Relaxed crystal structures

NaCd14In (Amm2), relaxed in r2SCAN:
{"group": "Amm2", "cell": {"a": 10.721, "b": 5.965, "c": 11.156}, "sites": [["Na", "2a", 0, 0, 0], ["Cd", "2b", 0.5, 0, 0.1031], ["Cd", "2b", 0.5, 0, 0.6059], ["Cd", "4c", 0.2482, 0, 0.3048], ["Cd", "4c", 0.2474, 0, 0.8122], ["Cd", "4d", 0, 0.248, 0.2545], ["Cd", "4e", 0.5, 0.2492, 0.353], ["Cd", "8f", 0.2558, 0.2494, 0.558], ["In", "2a", 0, 0, 0.5149]]}

Na2Cd11 (Pm-3), relaxed in r2SCAN:
{"group": "Pm-3", "cell": {"a": 9.602}, "sites": [["Na", "6f", 0.3019, 0, 0.5], ["Cd", "1b", 0.5, 0.5, 0.5], ["Cd", "6e", 0.2321, 0, 0], ["Cd", "6g", 0.1593, 0.5, 0], ["Cd", "8i", 0.2186, 0.2186, 0.2186], ["Cd", "12k", 0.5, 0.2331, 0.3432]]}

NaCd13 (Fm-3c), relaxed in r2SCAN:
{"group": "Fm-3c", "cell": {"a": 13.795}, "sites": [["Na", "8a", 0.25, 0.25, 0.25], ["Cd", "8b", 0, 0, 0], ["Cd", "96i", 0, 0.1808, 0.1209]]}

NaCd12In (Fm-3c), relaxed in r2SCAN:
{"group": "Fm-3c", "cell": {"a": 13.882}, "sites": [["Na", "8a", 0.25, 0.25, 0.25], ["In", "8b", 0, 0, 0], ["Cd", "96i", 0, 0.1815, 0.1218]]}

NaCd12In (Fm-3c), relaxed in PBEsol:
{"group": "Fm-3c", "cell": {"a": 13.746}, "sites": [["Na", "8a", 0.25, 0.25, 0.25], ["In", "8b", 0, 0, 0], ["Cd", "96i", 0, 0.1816, 0.1218]]}

NaCd9In4 (I4/mcm), relaxed in r2SCAN:
{"group": "I4/mcm", "cell": {"a": 9.952, "c": 14.313}, "sites": [["Na", "4a", 0, 0, 0.25], ["Cd", "4d", 0, 0.5, 0], ["Cd", "16k", 0.0478, 0.1998, 0], ["Cd", "16l", 0.6169, 0.1169, 0.1758], ["In", "16l", 0.1829, 0.6829, 0.1272]]}

NaIn4 (I4/mmm), relaxed in r2SCAN:
{"group": "I4/mmm", "cell": {"a": 4.728, "c": 12.76}, "sites": [["Na", "2a", 0, 0, 0], ["In", "4d", 0, 0.5, 0.25], ["In", "4e", 0, 0, 0.3905]]}

NaCd11In2 (Ibam), relaxed in r2SCAN:
{"group": "Ibam", "cell": {"a": 10.491, "b": 9.46, "c": 13.693}, "sites": [["Na", "4a", 0, 0, 0.25], ["Cd", "4d", 0, 0.5, 0], ["In", "8j", 0.0485, 0.1726, 0], ["Cd", "8j", 0.7759, 0.0602, 0], ["Cd", "16k", 0.6124, 0.1311, 0.1788], ["Cd", "16k", 0.1738, 0.6882, 0.1236]]}

NaPdCd10In2 (Ibam), no spin, relaxed in r2SCAN:
{"group": "Ibam", "cell": {"a": 9.653, "b": 9.67, "c": 13.817}, "sites": [["Na", "4a", 0, 0, 0.25], ["Pd", "4d", 0, 0.5, 0], ["In", "8j", 0.0543, 0.2055, 0], ["Cd", "8j", 0.793, 0.0554, 0], ["Cd", "16k", 0.6188, 0.117, 0.1769], ["Cd", "16k", 0.1798, 0.6773, 0.1244]]}

NaCd11 (I41/amd), relaxed in r2SCAN:
{"group": "I4_1/amd", "origin": 1, "cell": {"a": 12.006, "c": 7.679}, "sites": [["Na", "4a", 0, 0, 0], ["Cd", "4b", 0, 0, 0.5], ["Cd", "8d", 0, 0.25, 0.625], ["Cd", "32i", 0.1203, 0.204, 0.2995]]}

NaCd12In (Ima2), relaxed in r2SCAN:
{"group": "Ima2", "cell": {"a": 13.751, "b": 9.535, "c": 10.169}, "sites": [["Na", "4a", 0, 0, 0.02], ["Cd", "4b", 0.25, 0.5005, 0.0633], ["In", "4b", 0.25, 0.1789, 0.1138], ["Cd", "4b", 0.25, 0.8161, 1.0124], ["Cd", "4b", 0.25, 0.0599, 0.8497], ["Cd", "4b", 0.25, 0.935, 0.2785], ["Cd", "8c", 0.4295, 0.1292, 0.6788], ["Cd", "8c", 0.4293, 0.8716, 0.4501], ["Cd", "8c", 0.3719, 0.6825, 0.2426], ["Cd", "8c", 0.3731, 0.3195, 0.8845]]}

NaCd12In (P-6), relaxed in r2SCAN:
{"group": "P-6", "cell": {"a": 8.538, "c": 4.904}, "sites": [["Na", "1a", 0, 0, 0], ["In", "1d", "1/3", "2/3", 0.5], ["Cd", "3j", 0.4407, 0.1355, 0], ["Cd", "3j", 0.5776, 0.8475, 0], ["Cd", "3k", 0.7619, 0.8014, 0.5], ["Cd", "3k", 0.9046, 0.5421, 0.5]]}
